Relaxed point defects in Pb5Zr3Ti2O15 (Cm)

Each is one defect in a periodic cell, named by the atoms that it adds and removes. Nearby atoms may have rearranged, and its site needn't be the most stable one. Unless it was free, the lattice is the bulk crystal's, which may come from another functional.

One interstitial Ti atom (O60Pb20Ti9Zr12, charge +4), loosely relaxed in r2SCAN:
101
Lattice="6.7094 2.8895 6.939 8.6435 -8.6685 0.0103 10.5775 2.8895 -6.9184" pbc="T T T"
O 15.241 -2.891 -5.99
Pb 15.023 0.019 -5.665
O 18.2 -4.167 -5.388
O 9.347 1.477 -5.336
Ti 13.408 -2.897 -5.06
O 11.637 3.229 -4.821
Pb 11.374 0.004 -4.199
O 13.917 -4.304 -3.98
O 13.85 -1.4 -4.032
O 13.766 1.441 -3.983
Zr 18.287 -5.714 -3.851
Pb 20.056 -2.528 -3.747
O 16.311 -5.592 -3.446
O 16.201 0.191 -3.384
Pb 16.382 -2.998 -2.76
Pb 7.664 -0.044 -2.8
Pb 16.326 2.738 -2.805
O 10.137 -1.304 -2.57
O 10.272 1.51 -2.531
Zr 14.38 -5.754 -2.427
O 18.723 -4.153 -2.442
O 18.786 -1.355 -2.403
Zr 14.342 0.002 -2.378
O 10.17 -4.2 -2.314
O 21.031 -2.814 -1.771
O 12.388 -0.095 -1.803
O 12.5 -5.601 -1.589
Pb 12.277 -2.617 -1.57
Pb 3.573 -0.248 -1.497
Ti 10.665 -5.702 -1.417
Pb 12.171 2.81 -1.415
Pb 20.966 -0.138 -1.344
O 15.136 -4.288 -1.215
O 14.892 -1.52 -1.186
O 6.28 -1.312 -1.247
O 6.43 1.477 -1.197
O 14.896 1.56 -1.219
O 15.022 4.348 -1.115
Ti 10.502 -0.008 -0.961
Ti 19.14 -2.948 -0.844
O 8.669 -6.11 -0.674
O 8.684 0 -0.598
O 17.309 2.891 -0.591
O 17.344 -2.801 -0.406
Pb 17.158 -5.82 -0.125
O 10.984 -7.524 0.044
Pb 8.672 -2.819 -0.024
Pb 17.374 -0.007 -0.024
O 19.701 -4.355 0.249
O 2.391 -1.598 0.195
O 10.972 -1.567 0.164
O 19.614 1.318 0.167
O 11.076 1.387 0.181
O 19.741 -1.495 0.279
Zr 6.586 -5.717 0.356
Zr 15.177 -2.873 0.372
Zr 6.609 0.035 0.355
Zr 15.245 2.868 0.415
O 10.65 -5.086 0.5
O 13.166 -3.106 0.792
Ti 9.528 -6.715 0.851
O 4.655 -0.11 0.905
O 13.304 2.799 0.949
Pb 12.942 -5.623 1.088
Pb 13.125 0.234 1.249
Pb 21.777 -2.833 1.258
O 16.001 -4.353 1.531
O 7.413 -1.425 1.526
O 15.991 1.371 1.544
O 7.305 -4.242 1.586
O 7.343 1.482 1.607
O 15.937 -1.522 1.717
Ti 2.948 -0.002 1.844
Ti 11.488 -2.769 1.891
Ti 11.459 2.94 1.871
O 18.269 -0.041 2.228
O 9.648 2.941 2.209
O 9.66 -2.877 2.283
Pb 18.011 -2.948 2.261
Pb 9.422 0.066 2.709
O 12.048 -7.203 2.903
O 11.952 -4.278 2.949
O 20.638 -4.287 2.938
O 12.022 -1.402 2.922
O 11.891 1.446 2.913
Zr 16.273 -5.755 3.096
Zr 7.59 -2.815 3.094
Zr 16.24 0.023 3.123
O 14.29 0.199 3.549
O 14.392 -5.551 3.79
Pb 14.231 -3.053 4.091
O 16.995 -4.11 4.221
O 8.12 -1.241 4.345
Zr 12.454 -5.823 4.528
O 8.242 1.526 4.476
Zr 12.444 0.004 4.552
O 10.455 -0.007 5.104
O 12.818 -4.18 5.709
O 13.15 -1.44 5.751
Ti 8.663 -0.152 5.954
Pb 6.732 2.311 6.514

One interstitial Ti atom (O60Pb20Ti9Zr12, charge +3, atomic moments summing to 0.9 μB), loosely relaxed in r2SCAN:
101
Lattice="6.7094 2.8895 6.939 8.6435 -8.6685 0.0103 10.5775 2.8895 -6.9184" pbc="T T T"
O 15.228 -2.905 -5.999
Pb 15.011 0.049 -5.674
O 18.159 -4.189 -5.402
O 9.35 1.477 -5.346
Ti 13.412 -2.894 -5.066
O 11.644 3.208 -4.834
Pb 11.377 0.015 -4.196
O 13.918 -4.302 -3.983
O 13.856 -1.406 -4.031
O 13.764 1.43 -4.001
Zr 18.29 -5.7 -3.864
Pb 20.051 -2.522 -3.748
O 16.309 -5.604 -3.453
O 16.197 0.2 -3.383
Pb 16.388 -3.001 -2.758
Pb 7.689 -0.045 -2.792
Pb 16.304 2.743 -2.809
O 10.119 -1.294 -2.576
O 10.276 1.514 -2.544
Zr 14.368 -5.759 -2.421
O 18.717 -4.156 -2.441
O 18.769 -1.362 -2.403
Zr 14.333 -0.009 -2.385
O 10.174 -4.209 -2.334
O 21.022 -2.81 -1.771
O 12.382 -0.094 -1.814
O 12.513 -5.563 -1.612
Pb 12.263 -2.691 -1.575
Pb 3.565 -0.229 -1.492
Pb 12.171 2.802 -1.424
Ti 10.636 -5.735 -1.335
O 6.296 -1.32 -1.254
Pb 20.97 -0.131 -1.339
O 15.144 -4.29 -1.215
O 14.914 -1.512 -1.183
O 6.421 1.471 -1.191
O 14.881 1.568 -1.233
O 15.016 4.359 -1.106
Ti 10.517 -0.024 -0.957
Ti 19.139 -2.951 -0.837
O 8.603 -6.01 -0.686
O 8.693 0.015 -0.604
O 17.302 2.9 -0.593
O 17.343 -2.811 -0.411
Pb 17.163 -5.824 -0.116
Pb 8.681 -2.862 -0.025
Pb 17.368 -0.027 -0.01
O 11.094 -7.492 0.088
O 10.96 -1.587 0.149
O 19.701 -4.365 0.243
O 2.395 -1.591 0.176
O 19.611 1.329 0.17
O 11.082 1.382 0.173
O 19.727 -1.493 0.28
Zr 6.591 -5.719 0.354
Zr 15.191 -2.876 0.373
Zr 6.619 0.025 0.354
Zr 15.249 2.863 0.412
O 10.708 -4.967 0.491
Ti 9.548 -6.668 0.829
O 13.175 -3.104 0.781
O 4.684 -0.151 0.926
O 13.307 2.8 0.949
Pb 12.942 -5.623 1.051
Pb 21.789 -2.822 1.264
Pb 13.152 0.225 1.261
O 16.001 -4.352 1.547
O 7.428 -1.432 1.525
O 15.973 1.361 1.539
O 7.301 -4.243 1.592
O 7.346 1.477 1.607
O 15.945 -1.515 1.705
Ti 2.94 0.019 1.835
Ti 11.482 -2.791 1.878
Ti 11.46 2.939 1.862
O 18.269 -0.029 2.233
O 9.65 2.935 2.201
Pb 18.013 -2.958 2.347
O 9.657 -2.886 2.298
Pb 9.42 0.062 2.709
O 12.063 -7.209 2.922
O 20.621 -4.284 2.932
O 12.016 -1.41 2.901
O 11.893 1.444 2.902
O 11.96 -4.277 2.955
Zr 16.267 -5.759 3.107
Zr 7.582 -2.813 3.099
Zr 16.251 0.006 3.141
O 14.285 0.181 3.537
O 14.401 -5.555 3.825
Pb 14.231 -3.036 4.11
O 17.014 -4.158 4.252
O 8.116 -1.241 4.344
Zr 12.449 -5.817 4.524
Zr 12.432 0.008 4.541
O 8.252 1.512 4.466
O 10.45 -0.015 5.095
O 12.796 -4.174 5.705
O 13.103 -1.436 5.744
Ti 8.65 -0.147 5.948
Pb 6.718 2.338 6.526

One interstitial Pb atom (O60Pb21Ti8Zr12, charge +4), loosely relaxed in r2SCAN:
101
Lattice="6.7094 2.8895 6.939 8.6435 -8.6685 0.0103 10.5775 2.8895 -6.9184" pbc="T T T"
O 15.167 -2.823 -5.954
Pb 15.057 -0.201 -5.722
O 9.25 1.502 -5.419
O 17.903 -4.332 -5.302
Ti 13.397 -2.966 -5.051
O 11.55 2.936 -4.579
Pb 11.449 -0.148 -4.185
O 13.888 1.389 -4.101
O 13.794 -4.368 -3.974
O 13.813 -1.416 -4.024
Zr 9.487 2.757 -3.82
Pb 20.271 -3.64 -3.58
O 16.18 -5.878 -3.425
O 16.259 -0.086 -3.345
Pb 16.488 -2.854 -2.761
Pb 7.615 0.102 -2.814
O 10.241 -4.469 -2.583
O 18.799 -1.566 -2.533
O 10.205 -1.496 -2.451
O 9.982 1.262 -2.524
Zr 14.353 -5.742 -2.393
O 18.677 -4.388 -2.378
Zr 14.381 -0.063 -2.417
O 12.365 0.083 -1.907
O 12.447 -5.872 -1.697
O 21.057 -3 -1.695
Pb 12.128 -2.791 -1.461
Pb 3.537 -0.131 -1.546
Pb 20.79 0.051 -1.459
Pb 12.466 2.656 -1.373
Ti 10.629 -5.893 -1.332
O 6.366 1.359 -1.254
O 15.052 -4.321 -1.167
O 14.926 -1.492 -1.151
O 14.776 1.558 -1.247
O 15.046 4.281 -1.242
O 6.353 -1.423 -1.144
Ti 10.543 0.062 -0.984
Ti 19.15 -2.834 -0.815
O 8.625 -5.693 -0.635
O 17.289 2.772 -0.581
O 17.317 -2.801 -0.537
O 8.686 -0.062 -0.528
Pb 8.495 -2.361 -0.294
Pb 17.353 -5.76 -0.064
Pb 17.284 -0.032 -0.019
O 11.105 -4.243 0.155
O 11.122 -1.356 0.179
O 2.264 -1.293 0.174
O 19.622 -1.344 0.231
O 11.072 1.492 0.157
O 19.742 1.565 0.162
O 10.871 -7.012 0.258
Zr 6.478 -5.844 0.369
O 19.558 -4.21 0.375
Zr 15.241 -2.915 0.367
Zr 6.537 0.071 0.391
Zr 15.332 2.857 0.367
O 13.299 3.027 0.83
O 4.564 0.151 0.872
O 13.323 -2.828 0.998
Pb 12.923 -5.872 1.091
Pb 9.404 -4.961 1.213
Pb 21.806 -3.11 1.235
Pb 13.107 -0.033 1.232
O 7.295 -4.287 1.508
O 7.349 1.511 1.526
O 16.144 -4.312 1.594
O 16.07 -1.47 1.593
O 7.312 -1.403 1.605
O 15.839 1.363 1.621
Ti 2.83 -0.152 1.736
Ti 11.57 -2.84 1.853
Ti 11.473 2.879 1.853
O 9.624 -2.918 2.105
O 18.255 0.1 2.188
O 9.672 2.77 2.279
Pb 18.058 -2.916 2.413
Pb 9.374 0.059 2.678
O 20.608 -4.372 2.948
O 11.899 -4.307 2.931
O 11.896 -1.398 2.939
O 12.059 1.434 2.885
O 11.836 -7.23 2.952
Zr 16.215 -5.795 3.08
Zr 7.644 -2.884 3.149
Zr 16.252 -0.031 3.135
O 14.276 -5.823 3.509
O 14.32 -0.201 3.698
Pb 14.241 -2.702 4.134
Pb 5.72 0.06 4.135
O 16.906 -4.367 4.439
O 8.306 -1.422 4.429
O 8.094 1.339 4.373
Zr 12.516 -5.749 4.524
Zr 12.347 0.034 4.541
O 10.409 0.217 5.104
O 12.793 -1.57 5.7
O 13.029 -4.307 5.775
Ti 8.541 0.007 5.938
Pb 15.352 -5.679 6.89

One interstitial Pb atom (O60Pb21Ti8Zr12, charge +2), loosely relaxed in r2SCAN:
101
Lattice="6.7094 2.8895 6.939 8.6435 -8.6685 0.0103 10.5775 2.8895 -6.9184" pbc="T T T"
O 15.132 -2.861 -6.088
O 17.718 -4.408 -5.338
O 9.426 1.398 -5.305
Ti 13.556 -2.889 -4.889
O 11.577 3.075 -4.762
Pb 11.396 -0.071 -4.418
Pb 20.151 -3.009 -4.176
O 13.779 1.401 -4.071
O 14.074 -4.368 -3.96
Zr 18.216 -5.812 -3.796
O 14.017 -1.505 -3.843
O 16.244 0.117 -3.411
O 16.288 -6.012 -3.25
Pb 7.636 0.077 -2.818
Pb 16.453 -2.873 -2.734
O 10.055 -4.444 -2.556
O 18.773 -4.303 -2.552
O 18.666 -1.552 -2.491
O 10.178 -1.399 -2.504
O 10.277 1.394 -2.485
Zr 14.357 -5.779 -2.388
Zr 14.344 0.06 -2.449
O 12.357 -5.792 -1.931
O 21.025 -2.953 -1.913
O 12.463 -0.122 -1.741
Pb 12.232 -2.707 -1.583
Pb 3.69 0.238 -1.45
Pb 12.258 2.727 -1.439
O 6.146 1.247 -1.285
O 14.949 -4.307 -1.187
O 15.124 -1.44 -1.201
O 14.938 4.239 -1.158
O 6.405 -1.482 -1.133
Ti 10.487 0.039 -1.052
O 15.049 1.414 -1.088
Ti 10.565 -5.749 -0.985
Ti 19.188 -3.109 -0.967
Pb 19.606 0.059 -0.838
O 8.66 0.095 -0.63
O 17.353 2.965 -0.585
O 8.662 -5.788 -0.538
O 17.344 -3.064 -0.537
Pb 8.509 -2.86 -0.164
Pb 8.715 -8.542 -0.06
Pb 16.743 -0.02 -0.138
Pb 8.674 2.895 -0.05
O 19.658 -4.628 0.067
O 11.037 -4.249 0.104
O 2.285 -1.13 0.117
O 11.118 -7.099 0.174
O 10.973 -1.5 0.154
O 11.112 1.326 0.205
Zr 6.585 -5.812 0.335
Zr 15.253 -2.938 0.363
O 19.719 -1.967 0.44
Zr 6.647 0.019 0.389
Zr 15.288 2.941 0.396
O 19.683 1.982 0.545
O 13.286 -2.821 0.795
O 4.652 -0.046 0.868
O 13.334 2.876 0.919
Pb 4.591 -2.92 1.172
Pb 21.81 -2.853 1.205
Pb 13.033 -0.017 1.193
Pb 13.293 -5.758 1.325
O 7.157 -4.22 1.445
Ti 11.381 -2.905 1.454
O 7.434 -1.444 1.55
O 15.903 -4.334 1.64
O 15.963 -1.387 1.556
O 16.085 1.427 1.587
O 7.258 1.525 1.559
Ti 2.862 0.002 1.787
Ti 11.491 2.913 1.795
O 9.646 -2.976 2.198
O 9.629 2.885 2.17
O 18.418 -0.098 2.345
Pb 18.208 -2.721 2.583
O 11.968 -4.346 2.787
O 20.539 -4.259 2.799
O 11.862 -1.402 2.823
Pb 9.474 -0.031 2.754
O 11.97 -7.19 2.854
O 11.956 1.488 2.93
Zr 16.328 -5.754 3.146
Zr 7.628 -2.953 3.053
Zr 16.262 0.024 3.165
O 14.322 -5.812 3.552
O 14.316 0.024 3.565
Pb 14.707 -2.897 4.11
Pb 6.011 -0.068 4.141
O 8.148 -1.373 4.337
O 8.178 1.361 4.371
Zr 12.468 -5.929 4.508
O 16.766 -4.281 4.501
Pb 11.371 -2.937 4.476
Zr 12.413 0.105 4.494
O 10.438 0.047 5.136
O 12.945 -4.289 5.644
O 12.957 -1.553 5.596
Ti 8.639 0.279 6.025

One interstitial Pb atom (O60Pb21Ti8Zr12, charge +3, atomic moments summing to 0.9 μB), relaxed in r2SCAN:
101
Lattice="6.7094 2.8895 6.939 8.6435 -8.6685 0.0103 10.5775 2.8895 -6.9184" pbc="T T T"
O 15.178 -2.824 -6.082
Pb 15.176 -0.221 -5.756
O 17.746 -4.415 -5.341
O 9.364 1.387 -5.253
Ti 13.442 -2.877 -4.953
O 11.579 3.029 -4.76
Pb 11.342 -0.004 -4.331
O 14.025 -4.362 -4.008
O 13.804 1.46 -3.961
O 13.953 -1.494 -3.888
Zr 18.216 -5.781 -3.794
O 16.223 0.063 -3.464
O 16.295 -5.961 -3.21
Pb 7.63 0.147 -2.833
Pb 16.374 -2.877 -2.738
O 10.028 -4.444 -2.557
O 18.814 -4.282 -2.522
O 10.178 -1.378 -2.518
O 10.273 1.378 -2.511
Zr 14.341 -5.755 -2.401
O 18.632 -1.519 -2.45
Zr 14.356 0.046 -2.43
O 12.336 -5.818 -1.934
O 21.031 -2.871 -1.93
O 12.463 -0.127 -1.705
Pb 12.242 -2.656 -1.633
Pb 3.726 0.209 -1.411
Pb 12.281 2.779 -1.402
O 6.128 1.274 -1.275
O 14.912 -4.271 -1.2
O 15.159 -1.446 -1.218
O 14.856 4.172 -1.168
O 6.356 -1.475 -1.092
O 15.12 1.39 -1.101
Ti 10.567 -5.766 -0.981
Ti 19.154 -3.074 -1
Pb 19.822 0.038 -1.043
Ti 10.477 0.066 -1.027
O 8.636 0.103 -0.642
O 17.342 3.015 -0.569
O 8.669 -5.809 -0.543
O 17.339 -3.086 -0.518
Pb 8.526 -2.824 -0.172
Pb 16.868 -0.03 -0.108
Pb 8.78 -8.541 -0.047
Pb 8.69 2.901 -0.042
O 11.043 -7.177 0.132
O 19.742 -4.472 0.117
O 11.018 -4.266 0.109
O 10.897 -1.503 0.147
O 2.365 -1.298 0.206
O 11.043 1.392 0.192
Zr 6.625 -5.826 0.326
Zr 15.238 -2.926 0.372
O 19.666 -1.705 0.362
Zr 6.653 0.018 0.395
Zr 15.297 2.927 0.415
O 19.592 1.653 0.453
O 13.259 -2.737 0.771
O 4.659 0.047 0.903
O 13.329 2.799 0.925
Pb 21.745 -2.788 1.169
Pb 13.1 0.001 1.232
Pb 13.381 -5.83 1.345
O 7.141 -4.196 1.42
Ti 11.382 -2.917 1.396
O 7.265 1.56 1.533
O 7.456 -1.417 1.577
O 15.937 -1.374 1.553
O 16.105 1.421 1.582
O 15.812 -4.334 1.679
Ti 2.882 -0.047 1.818
Ti 11.501 2.929 1.811
O 9.661 -2.972 2.236
O 9.624 2.961 2.156
O 18.366 -0.122 2.438
Pb 18.169 -2.759 2.647
Pb 9.655 -5.9 2.716
Pb 9.517 -0.101 2.746
O 11.913 -7.164 2.845
O 12.023 -4.344 2.755
O 20.588 -4.268 2.829
O 11.853 -1.366 2.803
Zr 7.617 -2.962 3.024
O 11.895 1.5 2.952
Zr 16.357 -5.795 3.153
Zr 16.243 0.04 3.157
O 14.277 0.065 3.538
O 14.333 -5.905 3.567
Pb 14.791 -2.916 4.073
Pb 5.951 -0.096 4.164
Pb 11.551 -2.934 4.39
O 8.104 -1.401 4.39
O 8.231 1.356 4.42
Zr 12.466 -5.961 4.518
O 16.754 -4.264 4.453
Zr 12.399 0.136 4.508
O 10.428 -0.054 5.136
O 12.97 -4.311 5.648
O 12.979 -1.547 5.585
Ti 8.616 0.233 6.002

One interstitial Pb atom (O60Pb21Ti8Zr12, charge +1, atomic moments summing to 0.8 μB), relaxed in r2SCAN:
101
Lattice="6.7094 2.8895 6.939 8.6435 -8.6685 0.0103 10.5775 2.8895 -6.9184" pbc="T T T"
O 15.154 -2.856 -6.087
Pb 15.169 -0.073 -5.701
O 17.724 -4.41 -5.328
O 9.418 1.397 -5.307
Ti 13.497 -2.893 -4.9
O 11.577 3.07 -4.768
Pb 11.396 -0.066 -4.415
Pb 20.157 -3.016 -4.19
O 13.792 1.427 -4.064
O 14.079 -4.421 -3.981
O 14.04 -1.439 -3.88
Zr 18.219 -5.82 -3.798
O 16.269 0.131 -3.381
O 16.294 -6.014 -3.233
Pb 16.429 -2.869 -2.752
Pb 7.616 0.085 -2.812
O 10.025 -4.439 -2.551
O 18.796 -4.311 -2.561
O 18.646 -1.566 -2.46
O 10.16 -1.395 -2.508
Zr 14.336 0.046 -2.458
O 10.28 1.394 -2.483
Zr 14.346 -5.765 -2.396
O 12.345 -5.788 -1.942
O 21.027 -2.924 -1.924
O 12.456 -0.124 -1.744
Pb 12.22 -2.703 -1.608
Pb 3.685 0.235 -1.451
Pb 12.25 2.719 -1.442
O 6.146 1.254 -1.282
O 14.933 -4.299 -1.184
O 6.404 -1.463 -1.152
O 15.14 -1.438 -1.21
O 14.925 4.228 -1.168
O 15.074 1.412 -1.1
Ti 10.558 -5.74 -0.995
Ti 19.181 -3.106 -0.984
Ti 10.477 0.025 -1.041
Pb 19.727 0.056 -0.725
O 17.337 -3.087 -0.551
O 8.651 0.101 -0.627
O 17.35 2.989 -0.592
O 8.665 -5.786 -0.526
Pb 8.717 -8.553 -0.067
Pb 8.503 -2.879 -0.117
Pb 16.777 -0.013 -0.148
Pb 17.32 -5.767 -0.044
O 19.656 -4.647 0.05
O 11.028 -4.23 0.076
O 10.956 -1.507 0.131
O 2.289 -1.103 0.096
O 11.123 -7.077 0.174
O 11.108 1.315 0.208
Zr 6.59 -5.81 0.346
Zr 15.253 -2.93 0.359
Zr 6.648 0.01 0.392
Zr 15.287 2.934 0.389
O 19.702 -2.015 0.462
O 19.674 2.038 0.556
O 13.284 -2.794 0.791
O 4.653 -0.019 0.864
O 13.337 2.851 0.915
Pb 21.804 -2.857 1.225
Pb 13.043 -0.015 1.193
Pb 13.273 -5.787 1.303
O 7.172 -4.243 1.498
Ti 11.398 -2.913 1.45
O 15.975 -1.388 1.544
O 15.9 -4.33 1.633
O 7.415 -1.454 1.562
O 16.103 1.434 1.58
O 7.255 1.524 1.556
Ti 2.863 -0.003 1.774
Ti 11.486 2.905 1.783
O 9.653 -2.968 2.21
O 9.625 2.888 2.162
O 18.379 -0.111 2.454
Pb 18.211 -2.72 2.576
O 11.964 -4.363 2.731
O 11.963 -7.184 2.847
O 20.551 -4.288 2.808
O 11.853 -1.383 2.789
Pb 9.478 -0.031 2.755
O 11.947 1.487 2.928
Zr 16.325 -5.752 3.137
Zr 7.662 -2.949 3.1
Zr 16.252 0.024 3.149
O 14.314 -5.806 3.539
O 14.292 0.016 3.537
Pb 14.713 -2.9 4.12
Pb 6.005 -0.086 4.135
O 8.14 -1.355 4.365
O 8.19 1.376 4.361
Zr 12.466 -5.934 4.511
O 16.751 -4.284 4.504
Pb 11.386 -2.937 4.456
Zr 12.413 0.106 4.496
O 10.438 0.041 5.12
O 12.981 -1.528 5.627
O 12.982 -4.304 5.657
Ti 8.637 0.278 6.009

O in place of one Zr atom (O61Pb20Ti8Zr11, charge +2), loosely relaxed in r2SCAN:
100
Lattice="6.7094 2.8895 6.939 8.6435 -8.6685 0.0103 10.5775 2.8895 -6.9184" pbc="T T T"
O 15.205 -2.762 -6.193
O 17.683 -4.489 -5.315
O 9.415 1.378 -5.341
Ti 13.491 -2.894 -5.086
O 11.574 3.036 -4.711
Pb 11.373 -0.048 -4.259
Pb 20.224 -3.067 -4.197
O 14.025 -4.401 -4.08
O 13.999 -1.487 -3.993
O 13.808 1.459 -3.932
Zr 9.579 2.833 -3.774
O 16.252 -6.012 -3.291
O 16.289 0.241 -3.332
Pb 7.548 -0.035 -2.945
Pb 16.439 -2.883 -2.769
O 10.185 -1.363 -2.599
O 10.238 1.329 -2.566
O 10.028 -4.382 -2.532
O 18.766 -4.311 -2.504
Zr 14.325 -5.802 -2.399
O 18.613 -1.537 -2.442
Zr 14.338 -0.018 -2.374
O 21.007 -2.802 -1.955
O 12.318 -5.769 -1.924
O 12.42 -0.106 -1.724
Pb 12.148 -2.719 -1.52
O 6.097 -1.429 -1.425
Pb 21.012 -0.159 -1.404
Pb 12.296 2.774 -1.423
O 15.096 -1.522 -1.257
Pb 3.734 -0.039 -1.327
O 6.075 1.191 -1.287
O 14.931 1.564 -1.254
O 14.951 -4.368 -1.161
Ti 10.584 -5.8 -0.988
Ti 19.197 -2.907 -0.993
Ti 10.434 0.079 -1.029
O 14.839 4.383 -1.036
O 6.589 -3.492 -0.734
O 8.554 0.014 -0.731
O 17.301 2.97 -0.738
O 8.594 -5.65 -0.518
O 17.362 -3.064 -0.474
Pb 17.242 -5.545 -0.159
Pb 8.873 -2.892 -0.054
Pb 17.383 -0.084 -0.023
O 11.036 -7.171 0.136
O 19.81 -4.375 0.122
O 10.997 -4.263 0.109
O 10.738 -1.543 0.06
O 10.918 1.494 0.08
O 19.734 -1.503 0.162
O 2.214 -1.39 0.287
Zr 6.73 -5.897 0.427
Zr 15.194 -2.86 0.366
Zr 6.754 0.025 0.402
O 19.454 1.384 0.359
Zr 15.28 2.845 0.36
O 13.207 -2.746 0.876
O 4.659 -0.085 0.883
O 13.323 2.728 0.996
Pb 13.377 -5.891 1.342
Pb 4.821 -3.032 1.282
Pb 21.825 -2.966 1.284
O 7.364 -1.607 1.401
Pb 12.983 0.018 1.518
O 16.217 1.416 1.48
O 15.726 -4.384 1.591
O 16.02 -1.461 1.574
O 7.136 1.523 1.58
O 6.966 -4.365 1.718
Ti 11.466 -3.062 1.723
Ti 11.349 2.983 1.696
Ti 2.884 -0.062 1.873
O 9.522 3.165 2.037
O 9.543 -3.209 2.081
O 18.381 -0.184 2.3
Pb 18.12 -2.722 2.688
O 11.97 -4.394 2.825
O 11.514 -1.459 2.795
O 11.489 1.401 2.777
O 11.984 -7.201 2.919
O 20.572 -4.364 2.857
Zr 16.343 -5.753 3.106
Zr 7.698 -2.956 3.109
Zr 16.258 0.029 3.097
O 14.319 0.228 3.323
Pb 10.034 -0.042 3.462
O 14.337 -5.774 3.638
Pb 14.634 -2.933 4.119
Pb 5.806 -0.148 4.076
O 8.388 -1.325 4.246
O 8.529 1.388 4.2
O 16.655 -4.194 4.434
Zr 12.471 -5.777 4.569
O 12.845 0.118 5.182
O 10.412 -0.063 5.54
O 12.837 -4.026 5.608
Ti 8.627 -0.065 6.196
Pb 6.852 2.703 6.908

O in place of one Zr atom (O61Pb20Ti8Zr11, charge +4), loosely relaxed in r2SCAN:
100
Lattice="6.7094 2.8895 6.939 8.6435 -8.6685 0.0103 10.5775 2.8895 -6.9184" pbc="T T T"
O 15.188 -2.983 -6.172
O 17.64 -4.547 -5.303
O 9.413 1.309 -5.225
Ti 13.491 -2.825 -5.04
O 11.573 3.045 -4.7
O 11.697 -3.02 -4.378
Pb 11.376 -0.028 -4.307
Pb 20.275 -3.155 -4.229
O 14.027 -4.402 -4.055
O 14.132 -1.525 -3.961
O 13.803 1.475 -3.882
Zr 9.562 2.816 -3.737
O 16.333 0.255 -3.293
O 16.279 -6.003 -3.121
Pb 7.381 0.043 -2.976
Pb 16.44 -2.825 -2.822
O 9.898 -1.179 -2.762
O 18.838 -4.268 -2.547
Zr 14.299 -5.744 -2.379
O 18.599 -1.512 -2.373
Zr 14.36 -0.012 -2.389
O 10.37 1.462 -2.411
O 9.747 -4.011 -2.249
O 12.251 -5.696 -2.013
O 21.043 -2.712 -1.889
O 6.379 -2.725 -1.753
O 12.427 -0.309 -1.832
Pb 12.213 -2.823 -1.669
Pb 12.294 2.634 -1.469
Pb 20.979 -0.252 -1.395
O 6.175 -1.374 -1.329
Pb 3.85 -0.186 -1.337
O 15.239 -1.45 -1.224
Ti 10.313 -0.111 -1.19
O 5.986 1.236 -1.249
O 14.917 1.543 -1.215
O 14.804 -4.3 -1.081
Ti 10.654 -5.928 -1.03
Ti 19.162 -2.983 -1.034
O 14.843 4.434 -0.929
O 6.811 -3.486 -0.676
O 8.563 0.178 -0.698
O 17.331 2.979 -0.694
Ti 19.235 2.793 -0.623
O 17.362 -3.151 -0.47
O 8.658 -5.576 -0.33
Pb 17.105 -5.559 -0.169
Pb 9.026 -3.332 -0.217
O 10.553 -1.77 -0.19
Pb 17.349 -0.1 -0.226
Pb 17.41 5.521 0.002
O 11.074 -7.238 0.111
O 19.822 -4.525 0.091
O 11.175 -4.354 0.167
O 11.215 1.047 0.197
O 19.642 -1.636 0.263
Zr 15.145 -2.78 0.381
O 2.216 -1.44 0.382
Zr 6.786 0.02 0.416
O 19.486 1.315 0.43
Zr 15.263 2.819 0.371
Zr 6.698 -5.919 0.479
O 13.175 -2.29 0.863
O 4.659 -0.104 0.933
O 13.344 2.498 1.105
Pb 21.803 -2.784 1.199
Pb 13.392 -5.946 1.333
Pb 4.986 -2.853 1.267
O 16.319 1.397 1.389
O 7.227 -1.572 1.515
Pb 12.67 0.172 1.485
O 15.609 -4.316 1.62
Ti 11.468 -3.068 1.623
O 16.252 -1.51 1.556
O 7.121 1.593 1.562
Ti 11.336 3.076 1.729
O 6.903 -4.416 1.811
Ti 2.889 -0.079 1.888
O 9.53 -3.246 1.979
O 9.505 3.205 2.019
Pb 18.274 -2.652 2.393
O 11.345 -1.284 2.544
O 12.081 -4.226 2.833
O 14.22 0.028 2.803
O 11.942 -7.16 2.941
O 20.594 -4.321 2.859
O 11.45 1.488 2.88
Zr 16.223 0.06 2.953
Zr 16.315 -5.67 3.107
Zr 7.743 -2.965 3.082
Pb 9.941 0.021 3.486
O 14.339 -5.781 3.669
Pb 14.514 -2.908 4.1
Pb 5.968 -0.162 4.058
O 8.448 1.43 4.175
O 8.366 -1.332 4.286
O 16.564 -4.083 4.458
Zr 12.492 -5.8 4.596
O 12.927 -4.003 5.597
O 10.391 0.005 5.55
